Relaxed structures from a DFT study of these cases:
- tricarbonyl(trimethylenemethane)ruthenium adsorbed on a full inhibitor layer of butanoic acid (bound by nPrCOOH + OH* → C4H7O2* + H2O; 0.7 per nm²) on methylated amorphous SiO2 (a model of SiOCH), with 2.8 Si-CH3 and 1.4 OH per nm²
- the reaction Ru(tmm)(CO)3 → Ru(tmm)(CO)2* + CO (Ru(tmm)(CO)3 = tricarbonyl(trimethylenemethane)ruthenium) at a full inhibitor layer of butanoic acid (bound by nPrCOOH + OH* → C4H7O2* + H2O; 0.7 per nm²) on methylated amorphous SiO2 (a model of SiOCH), with 2.8 Si-CH3 and 1.4 OH per nm²
- the reaction [C4H7O2]* + Ru(tmm)(CO)3 → [C4H7O2]Ru(tmm)(CO)2* + CO (Ru(tmm)(CO)3 = tricarbonyl(trimethylenemethane)ruthenium) at a full inhibitor layer of butanoic acid (bound by nPrCOOH + OH* → C4H7O2* + H2O; 0.7 per nm²) on methylated amorphous SiO2 (a model of SiOCH), with 2.8 Si-CH3 and 1.4 OH per nm²
- the reaction O-H* + Ru(tmm)(CO)3 → O-Ru(CO)3(tmm·H)* (Ru(tmm)(CO)3 = tricarbonyl(trimethylenemethane)ruthenium) at a full inhibitor layer of butanoic acid (bound by nPrCOOH + OH* → C4H7O2* + H2O; 0.7 per nm²) on methylated amorphous SiO2 (a model of SiOCH), with 2.8 Si-CH3 and 1.4 OH per nm²

They can include metastable forms and reference structures, such as a clean host or a free molecule. Learned potentials proposed many of the starting structures, and made any amorphous part.

A slab (C15H32O60RuSi29), relaxed in r2SCAN+rVV10 with the first 34 atoms held:
137
Lattice="12.0481 0 0 -0.1842 12.0409 0 0 0 30" pbc="T T F"
H 6.495 8.504 6
H 1.397 2.37 6.221
H 5.891 4.253 6.189
H 11.44 11.547 6.235
O 0.269 11.591 6.618
O 0.771 2.226 6.933
O 8.161 3.645 7.092
H 10.633 4.226 7.212
Si 6.606 3.958 7.436
Si 6.571 8.685 7.449
Si 0.771 0.764 7.654
O 7.192 10.182 7.744
H 2.94 4.14 7.884
Si 9.444 3.98 8.027
O 5.941 2.668 8.148
O 7.549 7.546 8.092
O 5.076 8.57 8.086
O 2.237 0.405 8.21
O 6.488 5.182 8.481
O 9.145 0.083 8.704
O 11.695 0.874 8.784
O 9.067 5.368 8.81
O 3.884 10.753 8.875
O 9.703 2.679 8.951
Si 7.654 6.183 8.968
Si 7.948 10.878 9.001
Si 3.326 0.06 9.346
Si 10.2 1.178 9.301
Si 4.285 9.267 9.312
O 8.806 9.659 9.647
O 2.968 8.441 9.835
O 6.863 11.426 10.101
O 5.329 9.28 10.562
O 2.308 11.819 10.685
Si 3.018 4.296 9.331
O 3.017 5.891 9.463
O 4.475 1.163 9.66
Si 5.366 2.513 9.667
O 4.387 3.745 9.991
O 1.808 3.592 10.153
O 7.307 6.457 10.518
Si 2.849 7.021 10.575
O 6.543 2.622 10.8
O 10.322 1.091 10.905
Si 9.198 9.481 11.215
O 1.404 6.78 11.276
O 11.734 3.261 11.545
O 10.67 10.03 11.5
O 4.134 7.031 11.579
Si 1.308 3.31 11.67
O 9.019 7.965 11.716
Si 7.086 11.467 11.715
Si 10.471 2.34 11.924
O 9.041 3.156 11.875
Si 4.971 8.396 11.918
Si 7.577 2.411 12.031
Si 7.677 7.087 11.951
Si 1.998 0.287 12.134
O 7.934 0.845 12.07
O 8.162 10.344 12.098
O 1.968 1.923 12.224
O 0.3 11.834 12.292
O 6.411 7.957 12.517
O 1.694 4.571 12.643
Si 1.161 6.116 12.743
O 5.855 11.276 12.744
Si 11.43 10.625 12.796
O 3.997 9.237 12.887
O 8.015 5.964 13.038
O 2.753 11.591 13.224
O 0.26 9.376 13.315
O 10.761 1.829 13.423
O 11.703 6.112 13.358
O 7.057 2.769 13.525
H 9.206 3.888 13.74
O 1.924 7.185 13.715
O 10.365 11.257 13.877
Si 3.35 10.276 13.958
Si 1.132 8.48 14.341
Si 5.947 11.259 14.408
Si 10.272 0.707 14.471
O 9.162 4.27 14.627
Si 8.513 5.772 14.577
H 7.023 9.124 14.738
H 8.257 10.374 14.707
O 8.748 1.036 14.843
O 6.203 0.741 14.926
Si 7.343 1.889 14.903
Si 11.319 6.464 14.938
O 2.284 9.468 14.887
O 9.73 6.796 14.967
O 4.518 10.723 14.96
C 7.254 10.143 15.056
O 0.97 0.049 15.199
O 3.628 5.317 15.323
O 0.079 7.835 15.39
H 6.261 5.454 15.457
H 2.943 1.697 15.584
C 7.119 6.065 15.733
H 6.815 7.113 15.678
H 11.361 4.164 15.806
O 11.082 0.931 15.902
H 0.884 4.969 15.987
C 0.343 0.62 16.056
C 11.85 5.104 16.06
H 7.241 10.175 16.148
C 3.611 5.692 16.403
C 7.17 2.804 16.48
H 6.244 3.38 16.495
C 3.191 1.812 16.641
H 4.262 1.633 16.743
H 8.004 3.464 16.697
H 7.388 5.85 16.768
H 2.988 2.848 16.928
H 4.522 8.647 16.88
H 11.62 5.35 17.1
H 2.097 8.427 17.117
H 2.456 11.856 17.233
H 7.099 2.058 17.276
C 0.887 1.041 17.388
C 2.393 0.845 17.507
H 0.598 2.084 17.557
C 4.635 8.265 17.889
H 0.343 0.461 18.142
C 2.247 8.042 18.115
Ru 3.642 6.279 18.227
H 5.626 8.335 18.322
H 2.672 0.973 18.556
C 5.206 5.307 18.731
H 1.358 7.932 18.725
C 3.499 8.288 18.758
C 2.366 5.008 18.863
O 6.151 4.766 19.085
O 1.587 4.26 19.248
C 3.676 7.629 20.014
H 4.642 7.684 20.501
H 2.82 7.514 20.667

A slab (C15H32O60RuSi29), relaxed in r2SCAN+rVV10 with the first 34 atoms held:
137
Lattice="12.0481 0 0 -0.1842 12.0409 0 0 0 30" pbc="T T F"
H 6.495 8.504 6
H 1.397 2.37 6.221
H 5.891 4.253 6.189
H 11.44 11.547 6.236
O 0.269 11.591 6.618
O 0.771 2.226 6.933
O 8.161 3.645 7.092
H 10.633 4.226 7.212
Si 6.606 3.958 7.436
Si 6.571 8.685 7.449
Si 0.771 0.764 7.654
O 7.192 10.182 7.744
H 2.94 4.14 7.884
Si 9.444 3.98 8.027
O 5.941 2.668 8.148
O 7.549 7.546 8.092
O 5.076 8.57 8.086
O 2.237 0.405 8.21
O 6.488 5.182 8.481
O 9.145 0.083 8.704
O 11.695 0.874 8.784
O 9.067 5.368 8.81
O 3.884 10.753 8.875
O 9.703 2.679 8.951
Si 7.654 6.183 8.968
Si 7.948 10.878 9.001
Si 3.326 0.06 9.346
Si 10.2 1.178 9.301
Si 4.285 9.267 9.312
O 8.806 9.659 9.647
O 2.968 8.441 9.835
O 6.863 11.426 10.101
O 5.329 9.28 10.562
O 2.308 11.819 10.685
Si 3.017 4.295 9.331
O 3.014 5.891 9.464
O 4.475 1.163 9.659
Si 5.367 2.513 9.668
O 4.386 3.745 9.991
O 1.806 3.594 10.154
O 7.31 6.454 10.52
Si 2.852 7.021 10.575
O 6.541 2.623 10.803
O 10.325 1.092 10.905
Si 9.197 9.48 11.215
O 1.409 6.786 11.283
O 10.668 10.032 11.496
O 11.732 3.266 11.551
O 4.138 7.028 11.577
Si 1.306 3.31 11.671
O 9.022 7.964 11.716
Si 7.085 11.464 11.716
Si 10.471 2.338 11.925
O 9.041 3.153 11.877
Si 4.974 8.396 11.919
Si 7.576 2.409 12.033
Si 7.681 7.084 11.954
Si 1.999 0.284 12.135
O 7.934 0.843 12.067
O 8.16 10.341 12.098
O 1.959 1.921 12.223
O 0.308 11.813 12.295
O 6.413 7.953 12.517
O 1.701 4.571 12.645
Si 1.167 6.117 12.747
O 5.857 11.273 12.748
Si 11.427 10.613 12.799
O 3.997 9.231 12.889
O 8.021 5.963 13.042
O 2.77 11.599 13.214
O 0.231 9.345 13.32
O 10.762 1.822 13.422
O 11.709 6.111 13.358
O 7.059 2.766 13.529
H 9.206 3.871 13.728
O 1.932 7.178 13.73
O 10.369 11.249 13.881
Si 3.35 10.28 13.952
Si 1.127 8.478 14.351
Si 5.945 11.258 14.414
Si 10.274 0.7 14.472
O 9.174 4.251 14.617
Si 8.524 5.753 14.578
H 7.019 9.122 14.73
H 8.254 10.371 14.725
O 8.746 1.022 14.834
O 6.198 0.743 14.925
Si 7.347 1.881 14.905
Si 11.331 6.448 14.943
O 2.262 9.493 14.869
O 9.742 6.771 14.98
O 4.515 10.721 14.958
O 0.984 0.142 15.146
C 7.248 10.137 15.062
H 6.226 5.552 15.437
O 0.094 7.812 15.407
H 2.86 1.967 15.53
H 11.431 4.126 15.741
C 7.141 6.061 15.743
H 6.941 7.134 15.75
O 11.079 0.935 15.904
C 0.354 0.676 16.026
H 0.919 4.979 15.997
C 11.878 5.074 16.042
H 3.12 7.313 16.192
H 4.836 7.962 16.217
H 7.224 10.161 16.154
C 7.208 2.789 16.491
H 6.323 3.425 16.514
H 4.242 1.84 16.609
C 3.166 2.011 16.578
H 8.086 3.388 16.714
H 7.38 5.766 16.765
C 3.994 7.573 16.776
H 2.968 3.02 16.953
H 2.52 12.009 17.049
H 11.604 5.274 17.081
C 0.918 1.106 17.346
H 7.088 2.033 17.271
C 2.433 0.964 17.407
H 0.593 2.135 17.533
O 0.807 9.838 17.762
C 4.216 6.89 18.01
O 5.215 11.232 17.957
H 0.419 0.495 18.107
C 1.832 9.438 18.079
H 2.131 6.318 18.189
C 4.553 10.326 18.186
H 6.187 7.75 18.297
H 2.751 1.026 18.452
Ru 3.539 8.763 18.62
C 3.025 6.582 18.742
C 5.299 7.387 18.8
H 3.116 6.163 19.736
H 5.445 6.99 19.797
C 3.338 9.156 20.478
O 3.231 9.344 21.602

A slab (C15H32O60RuSi29), relaxed in r2SCAN+rVV10 with the first 34 atoms held:
137
Lattice="12.0481 0 0 -0.1842 12.0409 0 0 0 30" pbc="T T F"
H 6.495 8.504 6
H 1.397 2.37 6.221
H 5.891 4.253 6.189
H 11.44 11.547 6.235
O 0.269 11.591 6.618
O 0.771 2.226 6.933
O 8.161 3.645 7.092
H 10.633 4.226 7.212
Si 6.606 3.958 7.436
Si 6.571 8.685 7.449
Si 0.771 0.764 7.654
O 7.192 10.182 7.744
H 2.94 4.14 7.884
Si 9.444 3.98 8.027
O 5.941 2.668 8.148
O 7.549 7.546 8.092
O 5.076 8.57 8.086
O 2.237 0.405 8.21
O 6.488 5.182 8.481
O 9.145 0.083 8.704
O 11.695 0.874 8.784
O 9.067 5.368 8.81
O 3.884 10.753 8.875
O 9.703 2.679 8.951
Si 7.654 6.183 8.968
Si 7.948 10.878 9.001
Si 3.326 0.06 9.346
Si 10.2 1.178 9.301
Si 4.285 9.267 9.312
O 8.806 9.659 9.647
O 2.968 8.441 9.835
O 6.863 11.426 10.101
O 5.329 9.28 10.562
O 2.308 11.819 10.685
Si 3.017 4.296 9.331
O 3.017 5.892 9.462
O 4.475 1.162 9.659
Si 5.366 2.513 9.668
O 4.385 3.744 9.991
O 1.805 3.598 10.155
O 7.304 6.457 10.516
Si 2.852 7.021 10.574
O 6.541 2.624 10.803
O 10.323 1.091 10.905
Si 9.195 9.479 11.216
O 1.408 6.784 11.278
O 11.731 3.261 11.549
O 10.667 10.025 11.501
O 4.137 7.029 11.578
Si 1.305 3.31 11.671
O 9.018 7.963 11.715
Si 7.086 11.466 11.716
Si 10.47 2.336 11.927
O 9.041 3.154 11.878
Si 4.974 8.395 11.918
Si 7.576 2.41 12.033
Si 7.677 7.083 11.951
Si 1.996 0.286 12.133
O 7.935 0.845 12.063
O 8.16 10.343 12.098
O 1.965 1.923 12.22
O 0.3 11.825 12.283
O 6.413 7.955 12.517
O 1.692 4.572 12.646
Si 1.157 6.118 12.742
O 5.856 11.281 12.749
Si 11.434 10.616 12.794
O 4 9.231 12.892
O 8.012 5.953 13.03
O 2.754 11.586 13.215
O 11.695 6.122 13.34
O 0.264 9.366 13.312
O 10.76 1.823 13.425
O 7.056 2.76 13.529
H 9.207 3.88 13.73
O 1.924 7.173 13.728
O 10.388 11.248 13.891
Si 3.348 10.276 13.954
Si 1.128 8.475 14.351
Si 5.945 11.263 14.414
Si 10.279 0.7 14.475
O 9.161 4.258 14.619
Si 8.506 5.757 14.571
H 7.01 9.123 14.736
H 8.25 10.368 14.722
O 8.745 1.011 14.826
O 6.198 0.744 14.939
Si 7.352 1.879 14.905
Si 11.31 6.457 14.926
O 2.277 9.474 14.883
O 9.72 6.783 14.96
O 4.511 10.729 14.958
O 1.017 0.306 15.135
C 7.244 10.138 15.061
H 6.22 5.495 15.417
O 0.067 7.825 15.386
H 2.758 2.243 15.713
H 11.48 4.12 15.656
C 7.106 6.056 15.718
H 6.848 7.117 15.694
O 11.062 0.928 15.919
H 3.446 7.406 15.855
C 0.348 0.73 16.046
C 11.854 5.079 16.018
H 0.898 5.047 16.051
H 7.224 10.159 16.154
C 7.229 2.791 16.491
H 6.349 3.434 16.519
H 3.43 5.732 16.615
H 8.112 3.387 16.704
C 3.637 6.791 16.724
C 3.024 2.236 16.772
H 4.112 2.186 16.836
H 7.345 5.804 16.752
H 11.5 5.224 17.041
H 4.579 9.27 16.992
H 2.749 0.119 17.067
H 2.698 3.183 17.214
H 7.114 2.04 17.277
C 0.862 1.075 17.41
C 2.382 1.056 17.493
C 4.657 7.197 17.639
H 0.448 2.048 17.694
O 0.921 9.777 17.666
C 4.771 8.609 17.83
C 1.654 8.969 18.011
H 0.412 0.349 18.095
H 2.672 1.062 18.547
H 5.448 8.977 18.591
Ru 2.909 7.672 18.663
H 4.564 5.342 18.76
C 4.753 6.407 18.826
C 1.646 6.303 19.089
O 0.922 5.45 19.335
H 5.429 6.722 19.612
C 3.028 8.44 20.408
O 3.148 8.899 21.45

A slab (C8H26O57Si29), relaxed in r2SCAN+rVV10 with the first 34 atoms held:
120
Lattice="12.0481 0 0 -0.1842 12.0409 0 0 0 25" pbc="T T F"
H 6.495 8.504 6
H 1.397 2.37 6.221
H 5.891 4.253 6.189
H 11.44 11.547 6.235
O 0.269 11.591 6.618
O 0.771 2.226 6.933
O 8.161 3.645 7.092
H 10.633 4.226 7.212
Si 6.606 3.958 7.436
Si 6.571 8.685 7.449
Si 0.771 0.764 7.654
O 7.192 10.182 7.744
H 2.94 4.14 7.884
Si 9.444 3.98 8.027
O 5.941 2.668 8.148
O 7.549 7.546 8.092
O 5.076 8.57 8.086
O 2.237 0.405 8.21
O 6.488 5.182 8.481
O 9.145 0.083 8.704
O 11.695 0.874 8.784
O 9.067 5.368 8.81
O 3.884 10.753 8.875
O 9.703 2.679 8.951
Si 7.654 6.183 8.968
Si 7.948 10.878 9.001
Si 3.326 0.06 9.347
Si 10.2 1.178 9.301
Si 4.285 9.267 9.312
O 8.806 9.659 9.647
O 2.968 8.441 9.835
O 6.863 11.426 10.101
O 5.329 9.28 10.562
O 2.308 11.819 10.685
Si 3.017 4.295 9.332
O 3.008 5.89 9.47
O 4.474 1.164 9.66
Si 5.366 2.513 9.667
O 4.388 3.747 9.99
O 1.809 3.587 10.155
O 7.304 6.455 10.517
Si 2.848 7.023 10.58
O 6.541 2.623 10.803
O 10.323 1.09 10.904
Si 9.198 9.479 11.216
O 1.404 6.79 11.288
O 11.731 3.262 11.544
O 10.672 10.018 11.503
O 4.134 7.032 11.581
Si 1.305 3.307 11.671
O 9.016 7.963 11.716
Si 7.088 11.467 11.715
Si 10.471 2.338 11.922
O 9.042 3.155 11.877
Si 4.97 8.399 11.92
Si 7.578 2.41 12.032
Si 7.674 7.086 11.951
Si 1.997 0.281 12.135
O 7.939 0.845 12.065
O 8.163 10.344 12.097
O 1.96 1.92 12.228
O 0.3 11.822 12.292
O 6.41 7.957 12.516
O 1.688 4.571 12.645
Si 1.155 6.118 12.75
O 5.856 11.284 12.744
Si 11.437 10.609 12.8
O 3.997 9.238 12.89
O 8.008 5.96 13.035
O 2.752 11.588 13.224
O 0.266 9.36 13.319
O 10.765 1.822 13.418
O 11.693 6.117 13.352
O 7.059 2.763 13.529
H 9.208 3.888 13.735
O 1.923 7.164 13.74
O 10.371 11.245 13.878
Si 3.347 10.274 13.965
Si 1.136 8.472 14.361
Si 5.945 11.261 14.409
Si 10.278 0.697 14.464
O 9.154 4.264 14.625
Si 8.499 5.764 14.576
H 7.034 9.128 14.692
H 8.258 10.387 14.726
O 8.754 1.024 14.836
O 6.209 0.742 14.935
Si 7.355 1.882 14.904
Si 11.306 6.464 14.935
O 2.283 9.468 14.893
O 9.715 6.787 14.97
C 7.251 10.137 15.047
O 4.515 10.735 14.959
O 0.972 0.041 15.184
H 2.835 1.86 15.397
H 6.219 5.482 15.424
O 0.065 7.831 15.395
H 11.408 4.144 15.74
C 7.096 6.056 15.725
H 6.829 7.114 15.697
O 11.092 0.939 15.891
C 0.359 0.648 16.027
H 0.888 5.01 16.013
C 11.846 5.095 16.043
H 7.214 10.132 16.139
C 3.152 2.005 16.431
H 4.233 1.865 16.458
C 7.222 2.789 16.493
H 6.325 3.407 16.532
H 2.933 3.038 16.715
H 8.091 3.405 16.701
H 7.344 5.804 16.756
H 2.739 0.001 17.1
H 11.559 5.299 17.077
C 0.939 1.142 17.319
H 7.132 2.031 17.276
C 2.456 1.022 17.365
H 0.604 2.174 17.465
H 0.459 0.562 18.115
H 2.786 1.19 18.393

A slab (C8H26O57Si29), relaxed in r2SCAN+rVV10 with the first 34 atoms held:
120
Lattice="12.0481 0 0 -0.1842 12.0409 0 0 0 25" pbc="T T F"
H 6.495 8.504 6
H 1.397 2.37 6.221
H 5.891 4.253 6.189
H 11.44 11.547 6.235
O 0.269 11.591 6.618
O 0.771 2.226 6.933
O 8.161 3.645 7.092
H 10.633 4.226 7.212
Si 6.606 3.958 7.436
Si 6.571 8.685 7.449
Si 0.771 0.764 7.654
O 7.192 10.182 7.744
H 2.94 4.14 7.884
Si 9.444 3.98 8.027
O 5.941 2.668 8.148
O 7.549 7.546 8.092
O 5.076 8.57 8.086
O 2.237 0.405 8.21
O 6.488 5.182 8.481
O 9.145 0.083 8.704
O 11.695 0.874 8.784
O 9.067 5.368 8.81
O 3.884 10.753 8.875
O 9.703 2.679 8.951
Si 7.654 6.183 8.968
Si 7.948 10.878 9.001
Si 3.326 0.06 9.347
Si 10.2 1.178 9.301
Si 4.285 9.267 9.312
O 8.806 9.659 9.647
O 2.968 8.441 9.835
O 6.863 11.426 10.101
O 5.329 9.28 10.562
O 2.308 11.819 10.685
Si 3.017 4.296 9.333
O 3.009 5.89 9.471
O 4.474 1.164 9.66
Si 5.366 2.513 9.668
O 4.388 3.747 9.99
O 1.81 3.589 10.157
O 7.303 6.457 10.516
Si 2.849 7.024 10.581
O 6.541 2.623 10.804
O 10.323 1.09 10.904
Si 9.199 9.479 11.215
O 1.407 6.789 11.29
O 11.732 3.262 11.547
O 10.674 10.018 11.501
O 4.135 7.032 11.582
Si 1.306 3.307 11.673
O 9.017 7.963 11.716
Si 7.088 11.468 11.715
Si 10.471 2.337 11.922
O 9.042 3.156 11.877
Si 7.675 7.087 11.95
Si 4.971 8.4 11.921
Si 7.578 2.411 12.032
Si 1.997 0.281 12.135
O 7.939 0.846 12.065
O 8.164 10.345 12.097
O 1.961 1.919 12.228
O 0.301 11.822 12.293
O 6.411 7.958 12.518
O 1.689 4.57 12.648
O 5.857 11.286 12.745
Si 1.156 6.117 12.752
Si 11.438 10.607 12.799
O 3.998 9.239 12.892
O 8.008 5.958 13.031
O 2.752 11.588 13.224
O 0.269 9.358 13.315
O 10.763 1.817 13.417
O 11.694 6.117 13.354
O 7.062 2.764 13.53
H 9.211 3.89 13.731
O 1.924 7.163 13.744
O 10.371 11.24 13.878
Si 3.348 10.275 13.966
Si 1.136 8.473 14.362
Si 5.944 11.265 14.411
Si 10.276 0.692 14.463
O 9.158 4.265 14.621
Si 8.5 5.764 14.573
H 7.008 9.13 14.739
H 8.251 10.37 14.687
O 8.751 1.014 14.833
O 6.205 0.747 14.936
Si 7.358 1.881 14.904
Si 11.304 6.467 14.935
O 2.283 9.468 14.894
O 9.713 6.79 14.968
O 4.515 10.737 14.96
C 7.252 10.146 15.05
O 0.97 0.033 15.189
H 2.781 1.908 15.283
H 6.22 5.474 15.415
O 0.064 7.833 15.394
H 11.408 4.148 15.739
C 7.093 6.052 15.718
H 6.82 7.109 15.688
O 11.091 0.942 15.888
C 0.363 0.665 16.017
H 0.884 5.017 16.02
C 11.842 5.099 16.045
H 7.252 10.18 16.142
H 4.199 2.015 16.311
C 3.113 2.113 16.302
C 7.243 2.784 16.496
H 2.858 3.148 16.544
H 6.354 3.413 16.546
H 8.121 3.39 16.698
H 7.34 5.804 16.751
H 2.791 0.126 17.067
H 11.549 5.301 17.078
C 2.476 1.147 17.294
C 0.954 1.211 17.282
H 7.154 2.024 17.276
H 0.586 2.233 17.414
H 0.518 0.63 18.103
H 2.823 1.37 18.306

A slab (C15H32O60RuSi29), relaxed in r2SCAN+rVV10 with the first 34 atoms held:
137
Lattice="12.0481 0 0 -0.1842 12.0409 0 0 0 30" pbc="T T F"
H 6.495 8.504 6
H 1.397 2.37 6.221
H 5.891 4.253 6.189
H 11.44 11.547 6.235
O 0.269 11.591 6.618
O 0.771 2.226 6.933
O 8.161 3.645 7.092
H 10.633 4.226 7.212
Si 6.606 3.958 7.436
Si 6.571 8.685 7.449
Si 0.771 0.764 7.654
O 7.192 10.182 7.744
H 2.94 4.14 7.884
Si 9.444 3.98 8.027
O 5.941 2.668 8.148
O 7.549 7.546 8.092
O 5.076 8.57 8.086
O 2.237 0.405 8.21
O 6.488 5.182 8.481
O 9.145 0.083 8.704
O 11.695 0.874 8.784
O 9.067 5.368 8.81
O 3.884 10.753 8.875
O 9.703 2.679 8.951
Si 7.654 6.183 8.968
Si 7.948 10.878 9.001
Si 3.326 0.06 9.346
Si 10.2 1.178 9.301
Si 4.285 9.267 9.312
O 8.806 9.659 9.647
O 2.968 8.441 9.835
O 6.863 11.426 10.101
O 5.329 9.28 10.562
O 2.308 11.819 10.685
Si 3.022 4.31 9.325
O 3.068 5.907 9.417
O 4.47 1.161 9.654
Si 5.353 2.512 9.653
O 4.375 3.739 9.991
O 1.803 3.663 10.175
Si 2.864 7.013 10.544
O 7.372 6.363 10.561
O 6.53 2.617 10.764
O 10.299 1.086 10.91
O 1.396 6.779 11.183
Si 9.193 9.454 11.218
O 11.703 3.263 11.488
O 10.665 10.012 11.506
O 4.126 7.018 11.573
O 9.015 3.185 11.736
Si 1.265 3.346 11.67
O 9.006 7.942 11.737
Si 7.098 11.47 11.712
Si 10.424 2.38 11.885
Si 4.968 8.385 11.902
Si 7.577 2.462 11.98
Si 7.695 7.014 12.01
Si 1.977 0.308 12.123
O 7.871 0.875 12.12
O 8.186 10.36 12.092
O 1.945 1.956 12.213
O 0.267 11.879 12.266
O 6.416 7.939 12.446
O 1.538 4.628 12.665
Si 1.059 6.202 12.657
O 5.871 11.184 12.724
Si 11.374 10.692 12.791
O 3.987 9.224 12.873
O 11.562 6.388 13.13
O 2.729 11.595 13.217
O 7.962 6.003 13.259
O 10.683 1.926 13.415
O 7.068 2.929 13.447
O 0.211 9.484 13.388
O 1.853 7.23 13.648
O 10.253 11.36 13.805
Si 3.349 10.274 13.936
Si 1.105 8.525 14.336
Si 10.159 0.796 14.432
Si 5.936 11.309 14.374
H 6.433 8.182 14.574
H 7.973 9.867 14.631
O 6.083 0.842 14.698
Si 11.118 6.675 14.706
Si 7.198 2.004 14.794
O 9.61 7.259 14.785
O 8.669 1.248 14.88
Si 8.18 6.422 14.87
O 2.29 9.473 14.881
O 4.533 10.718 14.93
O 0.859 0.028 15.101
H 10.956 4.259 15.065
H 5.827 6.67 15.201
C 6.648 7.392 15.278
C 7.333 10.485 15.258
O 0.047 7.844 15.36
H 0.494 4.898 15.524
C 11.464 5.087 15.56
H 7.959 11.23 15.743
O 10.988 0.891 15.878
H 2.936 1.334 15.851
C 0.216 0.466 16.02
O 8.413 5.336 16.049
H 6.905 9.862 16.04
H 5.628 3.165 16.13
C 6.679 2.906 16.295
H 6.625 7.815 16.277
H 7.241 3.811 16.493
H 9.391 3.423 16.601
H 11.146 5.114 16.594
C 3.126 1.242 16.921
H 4.17 0.948 17.036
H 6.712 2.215 17.14
H 2.177 11.279 17.103
C 0.723 0.58 17.429
H 2.999 2.228 17.38
H 10.868 3.004 17.453
O 9.306 8.8 17.468
C 2.197 0.217 17.56
C 9.79 3.081 17.557
C 8.94 7.731 17.606
H 0.527 1.598 17.782
H 9.383 2.093 17.764
O 5.264 6.059 17.945
C 6.403 6.08 17.928
H -0.097 11.971 18.041
Ru 8.305 5.983 18.141
H 11.227 5.204 18.49
H 2.431 0.116 18.624
C 9.428 4.032 18.653
H 7.448 3.231 18.848
C 10.276 5.106 18.995
C 8.134 3.98 19.217
C 8.125 6.656 19.856
H 10.263 5.508 20
H 7.98 4.269 20.25
O 7.997 7.102 20.904

A slab (C15H32O60RuSi29), relaxed in r2SCAN+rVV10 with the first 34 atoms held:
137
Lattice="12.0481 0 0 -0.1842 12.0409 0 0 0 30" pbc="T T F"
H 6.495 8.504 6
H 1.397 2.37 6.221
H 5.891 4.253 6.189
H 11.44 11.547 6.235
O 0.269 11.591 6.618
O 0.771 2.226 6.933
O 8.161 3.645 7.092
H 10.633 4.226 7.212
Si 6.606 3.958 7.436
Si 6.571 8.685 7.449
Si 0.771 0.764 7.654
O 7.192 10.182 7.744
H 2.94 4.14 7.884
Si 9.444 3.98 8.027
O 5.941 2.668 8.148
O 7.549 7.546 8.092
O 5.076 8.57 8.086
O 2.237 0.405 8.21
O 6.488 5.182 8.481
O 9.145 0.083 8.704
O 11.695 0.874 8.784
O 9.067 5.368 8.81
O 3.884 10.753 8.875
O 9.703 2.679 8.951
Si 7.654 6.183 8.968
Si 7.948 10.878 9.001
Si 3.326 0.06 9.346
Si 10.2 1.178 9.301
Si 4.285 9.267 9.312
O 8.806 9.659 9.647
O 2.968 8.441 9.835
O 6.863 11.426 10.101
O 5.329 9.28 10.562
O 2.308 11.819 10.685
Si 3.019 4.294 9.329
O 3.025 5.89 9.455
O 4.473 1.162 9.658
Si 5.365 2.511 9.666
O 4.386 3.743 9.992
O 1.808 3.593 10.151
O 7.301 6.454 10.516
Si 2.859 7.019 10.567
O 6.536 2.616 10.802
O 10.322 1.093 10.905
Si 9.192 9.478 11.22
O 1.409 6.784 11.259
O 11.716 3.277 11.521
O 10.659 10.025 11.535
O 4.138 7.026 11.577
Si 1.289 3.308 11.661
O 9.016 7.959 11.71
Si 7.082 11.466 11.718
Si 10.457 2.352 11.91
O 9.025 3.16 11.868
Si 4.973 8.394 11.918
Si 7.567 2.407 12.036
Si 7.675 7.08 11.95
Si 1.994 0.275 12.137
O 7.934 0.843 12.071
O 8.152 10.338 12.099
O 1.929 1.914 12.219
O 0.314 11.779 12.32
O 6.412 7.954 12.516
O 1.67 4.571 12.639
Si 1.15 6.122 12.719
Si 11.405 10.611 12.844
O 5.853 11.279 12.75
O 3.992 9.232 12.881
O 8.012 5.953 13.03
O 2.769 11.598 13.221
O 11.683 6.159 13.301
O 10.761 1.849 13.406
O 0.158 9.331 13.422
O 7.042 2.765 13.527
O 1.912 7.172 13.712
H 9.17 3.876 13.75
O 10.356 11.29 13.911
Si 3.354 10.276 13.952
Si 1.128 8.453 14.372
Si 5.948 11.257 14.418
Si 10.273 0.753 14.482
O 9.13 4.26 14.637
Si 8.484 5.764 14.581
H 7.073 9.137 14.678
H 8.269 10.421 14.773
O 6.203 0.74 14.936
O 8.748 1.065 14.851
Si 7.333 1.9 14.917
Si 11.3 6.378 14.902
O 2.266 9.475 14.862
O 9.73 6.766 14.951
O 4.517 10.716 14.958
H 2.675 2.146 15.076
C 7.258 10.142 15.059
O 0.972 0.124 15.19
H 11.724 4.008 15.234
H 6.182 5.577 15.368
O 0.113 7.724 15.444
C 7.079 6.098 15.707
H 6.868 7.17 15.695
C 11.863 4.9 15.847
O 11.109 1.062 15.88
C 0.387 0.815 15.992
H 4.165 2.302 15.99
C 3.081 2.387 16.061
H 0.877 5.002 16.089
H 7.19 10.112 16.15
H 2.833 3.427 16.287
O 3.713 7.176 16.386
H 10.883 10.427 16.397
C 7.165 2.821 16.492
H 6.293 3.474 16.487
H 8.046 3.409 16.733
H 7.294 5.819 16.738
H 11.316 4.757 16.778
H 2.881 0.429 16.939
H 1.303 10.393 16.892
C 2.535 1.448 17.131
C 4.14 7.94 17.096
C 1.013 1.451 17.194
H 7.013 2.078 17.278
H 0.607 2.461 17.301
C 10.713 10.045 17.397
Ru 11.82 8.12 17.723
H 9.688 10.047 17.746
C 1.055 9.971 17.858
C 10.323 7.015 17.964
H 0.643 0.885 18.058
H 2.924 1.735 18.111
O 9.394 6.387 18.238
C 1.013 6.884 18.408
C 11.771 10.084 18.352
H 1.868 9.891 18.569
O 1.753 6.165 18.922
C 11.524 9.261 19.516
H 10.516 9.214 19.911
H 0.266 9.158 20.249
